Relaxed crystal structures

Na2Ca(CO3)2 (P1), relaxed in r2SCAN:
{"group": "P1", "cell": {"a": 5.133, "b": 4.939, "c": 6.364, "alpha": 68.59, "beta": 94.96, "gamma": 116.91}, "sites": [["Na", "1a", 0, 0, 0], ["Na", "1a", 0.4493, 0.8778, 0.7279], ["Ca", "1a", 0.2659, 0.5145, 0.3157], ["C", "1a", 0.6563, 0.3212, 0.0454], ["C", "1a", 0.8925, 0.8223, 0.5343], ["O", "1a", 0.9369, 0.4212, 0.0453], ["O", "1a", 0.5478, 0.5024, 0.0584], ["O", "1a", 0.4907, 0.0424, 0.0306], ["O", "1a", 0.11, 0.8368, 0.4342], ["O", "1a", 0.6301, 0.6021, 0.5491], ["O", "1a", -0.0535, 1.047, 0.6151]]}

Na2Sr(CO3)2 (P1), relaxed in r2SCAN:
{"group": "P1", "cell": {"a": 5.119, "b": 5.033, "c": 6.67, "alpha": 69.83, "beta": 94.06, "gamma": 116.46}, "sites": [["Na", "1a", 0, 0, 0], ["Na", "1a", 0.4242, 0.8295, 0.7697], ["Sr", "1a", 0.2566, 0.5022, 0.3377], ["C", "1a", 0.6686, 0.3241, 0.0471], ["C", "1a", 0.8869, 0.8235, 0.5642], ["O", "1a", 0.9497, 0.4208, 0.0304], ["O", "1a", 0.5702, 0.5043, 0.0735], ["O", "1a", 0.4932, 0.0494, 0.0398], ["O", "1a", 0.1121, 0.8595, 0.4599], ["O", "1a", 0.6327, 0.5965, 0.5794], ["O", "1a", 0.9244, 0.0343, 0.6477]]}

Na2Ca(CO3)2 (P1), relaxed in PBEsol:
{"group": "P1", "cell": {"a": 5.173, "b": 4.931, "c": 6.373, "alpha": 68.49, "beta": 95.32, "gamma": 117.12}, "sites": [["Na", "1a", 0, 0, 0], ["Na", "1a", 0.4688, 0.9049, 0.716], ["Ca", "1a", 0.2691, 0.5167, 0.3143], ["C", "1a", 0.6482, 0.3169, 0.0495], ["C", "1a", 0.9, 0.82, 0.5327], ["O", "1a", 0.9248, 0.4053, 0.0605], ["O", "1a", 0.5455, 0.5066, 0.0563], ["O", "1a", 0.4788, 0.0403, 0.0294], ["O", "1a", 0.1176, 0.831, 0.4377], ["O", "1a", 0.6375, 0.6012, 0.5435], ["O", "1a", 0.9544, 0.047, 0.6127]]}
